Relaxed point defects in In3AsP2 (Cc)

Each is one defect in a periodic cell, named by the atoms that it adds and removes. Nearby atoms may have rearranged, and its site needn't be the most stable one. Unless it was free, the lattice is the bulk crystal's, which may come from another functional.

In in place of one P atom (As8In25P15, charge -2), loosely relaxed in r2SCAN+rVV10:
48
Lattice="-6.0694 6.312 6.8676 -6.0694 -6.312 6.8676 8.5021 6.312 6.8702" pbc="T T T"
In -1.174 -1.009 3.444
P -2.48 1.029 4.24
In 1.198 3.179 4.355
In -2.393 1.081 6.785
In -2.331 5.176 6.843
In -6.045 -5.257 6.882
In -5.98 -1.119 6.941
In -5.994 3.208 6.86
In 1.318 3.232 7.01
In 4.923 5.184 6.956
P -3.541 -1 7.661
P -3.597 3.135 7.717
As 0.028 1.065 7.821
P 0.017 5.286 7.835
P 7.35 5.266 7.753
P 3.735 3.136 7.874
In -7.312 -3.249 10.186
In -3.564 -1.042 10.225
In -3.657 3.11 10.29
In -3.446 7.437 10.322
In 0.083 9.43 10.326
In -7.179 1.057 10.373
In 0.068 1.122 10.418
In 3.837 3.097 10.396
In -0.006 5.241 10.358
In 3.624 7.372 10.356
As -8.515 -1.08 11.097
As -4.763 5.292 11.145
As -1.114 -1.04 11.214
P -4.772 1.029 11.16
P 2.484 1.093 11.198
P -8.337 3.172 11.206
P -1.244 3.172 11.151
As 2.473 5.185 11.193
P -1.065 7.344 11.23
P 2.483 9.496 11.175
In -4.878 1.016 13.713
In -1.207 3.212 13.69
In -8.403 3.204 13.756
In -4.822 5.243 13.765
In -1.215 7.381 13.77
P 1.189 3.135 14.505
As -9.613 1.017 14.55
As -2.403 1.054 14.602
P -5.997 3.136 14.629
P -2.408 5.275 14.605
As 1.282 7.369 14.618
In -2.476 5.305 17.164

In in place of one P atom (As8In25P15, atomic moments summing to 1.1 μB), loosely relaxed in r2SCAN+rVV10:
48
Lattice="-6.0694 6.312 6.8676 -6.0694 -6.312 6.8676 8.5021 6.312 6.8702" pbc="T T T"
In -1.207 -1.065 3.425
P -2.427 1.014 4.266
In 1.239 3.178 4.339
In -2.398 1.071 6.816
In -6.036 -5.289 6.861
In -2.352 -3.098 6.91
In -5.968 -1.079 6.927
In -5.988 3.207 6.861
In -2.333 5.192 6.88
In 4.938 5.216 6.933
In 1.327 3.228 7.129
P -3.559 -1.004 7.72
P -3.581 3.138 7.708
P 7.35 5.256 7.745
As 0.055 1.038 7.767
P 3.755 3.14 7.819
P 0.045 5.307 7.792
In -7.408 -3.24 10.153
In -3.643 -0.886 10.283
In -3.551 3.103 10.26
In 0.01 5.275 10.342
In 3.662 7.414 10.341
In 0.05 9.418 10.326
In -7.209 1.121 10.356
In 0.088 1.093 10.392
In 3.758 3.099 10.372
In -3.561 7.256 10.355
As -8.464 -1.056 11.131
P -1.162 3.171 11.145
As -1.161 -1.049 11.187
P 2.502 1.041 11.176
P -4.815 1.146 11.184
P -8.427 3.176 11.218
As -4.817 5.156 11.177
As 2.49 5.239 11.178
P -1.148 7.35 11.203
P 2.466 9.491 11.177
In -4.851 1.068 13.728
In -1.154 3.209 13.69
In -1.206 7.356 13.747
In -4.781 5.187 13.788
P 1.265 3.136 14.502
As -9.633 1.033 14.587
As -2.374 1.073 14.594
P -6.02 3.137 14.645
P -2.37 5.253 14.6
As 1.275 7.384 14.61
In -2.445 5.258 17.15

In in place of one P atom (As8In25P15, charge +2), relaxed in r2SCAN+rVV10:
48
Lattice="-6.0694 6.312 6.8676 -6.0694 -6.312 6.8676 8.5021 6.312 6.8702" pbc="T T T"
In -1.121 3.123 3.425
In -1.218 -1.046 3.47
P -2.357 1.079 4.317
P 1.278 3.116 4.313
In -5.998 3.263 6.843
In -2.47 1.327 6.869
In 1.311 3.16 6.9
In -2.272 5.209 6.885
In 4.909 5.201 6.978
As 0.017 1.05 7.741
P 3.724 3.091 7.729
P 0.119 5.254 7.714
In -3.528 -1.035 7.769
P -3.632 3.309 7.772
P 7.308 5.258 7.775
In 0.086 1.15 10.349
In 3.765 3.038 10.288
In -3.531 3.161 10.308
In 0.028 5.261 10.26
In 0.089 9.38 10.294
In -7.191 1.083 10.354
In -3.533 7.364 10.373
In 3.759 7.486 10.355
In -3.608 -1.04 10.742
As -8.432 -1.067 11.149
As 2.563 5.248 11.057
As -1.084 -1.06 11.185
P 2.485 1.035 11.167
P -4.786 1.115 11.191
P -8.434 3.148 11.178
P -1.138 3.202 11.175
As -4.817 5.246 11.206
P -1.123 7.336 11.169
P 2.478 9.507 11.172
In 2.17 5.181 13.596
In 2.422 0.991 13.707
In -8.476 2.928 13.735
In -1.155 3.223 13.719
In -1.204 7.324 13.71
In -4.84 1.083 13.773
In -4.809 5.196 13.804
As -9.708 0.895 14.639
As -2.354 1.086 14.6
P -6.061 3.139 14.619
P 1.268 3.082 14.603
P -2.378 5.26 14.612
As 1.308 7.402 14.597
In -2.414 5.266 17.161

In in place of one P atom (As8In25P15, charge -1, atomic moments summing to 0.6 μB), loosely relaxed in r2SCAN+rVV10:
48
Lattice="-6.0694 6.312 6.8676 -6.0694 -6.312 6.8676 8.5021 6.312 6.8702" pbc="T T T"
In -1.22 -1.044 3.438
P -2.425 1.052 4.241
In 1.223 3.185 4.349
In -2.381 1.083 6.792
In -6.035 -5.28 6.863
In -5.969 -1.094 6.923
In -5.998 3.204 6.861
In -2.32 5.182 6.868
In 4.94 5.204 6.946
In 1.421 3.232 7.038
P -3.549 -0.99 7.703
P -3.593 3.136 7.7
As 0.058 1.079 7.781
P 0.05 5.27 7.806
P 7.355 5.263 7.753
P 3.798 3.135 7.891
In -7.294 -3.242 10.079
In -3.598 3.105 10.249
In -3.65 -0.9 10.268
In 0 5.268 10.341
In 3.667 7.411 10.343
In 0.049 9.422 10.338
In -7.223 1.093 10.376
In 0.073 1.094 10.388
In 3.785 3.1 10.42
In -3.553 7.28 10.37
As -8.465 -1.098 11.115
P -1.208 3.17 11.121
As -1.171 -1.049 11.2
P 2.492 1.043 11.182
P -4.823 1.128 11.193
P -8.399 3.175 11.249
As -4.824 5.178 11.183
As 2.484 5.241 11.179
P -1.138 7.347 11.22
P 2.461 9.492 11.179
In -4.872 1.038 13.742
In -1.209 3.211 13.655
In -8.407 3.211 13.801
In -4.811 5.219 13.801
In -1.2 7.362 13.765
P 1.205 3.136 14.431
As -9.624 1.022 14.592
As -2.387 1.065 14.593
P -2.39 5.261 14.601
As 1.283 7.371 14.624
P -6.007 3.135 14.657
In -2.44 5.267 17.157

In in place of one P atom (As8In25P15, charge +1, atomic moments summing to 0.6 μB), relaxed in r2SCAN+rVV10:
48
Lattice="-6.0694 6.312 6.8676 -6.0694 -6.312 6.8676 8.5021 6.312 6.8702" pbc="T T T"
In -1.222 -1.121 3.417
P -2.366 1.002 4.268
In 1.271 3.231 4.408
In -6.009 -5.332 6.815
In -2.369 1.073 6.828
In -5.959 -1.04 6.916
In -5.982 3.2 6.863
In -2.3 5.164 6.893
In 4.95 5.226 6.939
In 1.382 3.267 7.207
P -3.558 -0.998 7.735
As 0.089 1.056 7.748
P -3.574 3.128 7.703
P 7.362 5.25 7.741
P 0.061 5.334 7.815
P 3.793 3.156 7.865
In -7.399 -3.316 10.006
In -3.503 3.106 10.243
In -3.686 -0.787 10.286
In -3.703 7.192 10.316
In 3.699 7.431 10.334
In 0.047 9.432 10.332
In -7.229 1.136 10.353
In 0.107 1.072 10.38
In 3.715 3.114 10.416
In -0.036 5.352 10.368
As -8.335 -1.133 11.132
P 2.539 0.98 11.141
P -1.124 3.174 11.118
As -1.199 -1.051 11.19
P -4.84 1.213 11.206
As -4.844 5.092 11.208
As 2.474 5.294 11.173
P -1.263 7.423 11.205
P 2.479 9.486 11.182
P -8.463 3.162 11.251
In -1.151 3.201 13.654
In -4.835 1.089 13.75
In -8.406 3.221 13.808
In -4.752 5.19 13.822
In -1.219 7.37 13.75
P 1.305 3.123 14.404
As -9.621 1.02 14.568
As -2.351 1.083 14.592
P -2.33 5.242 14.596
As 1.263 7.393 14.609
P -6.009 3.15 14.663
In -2.362 5.207 17.14
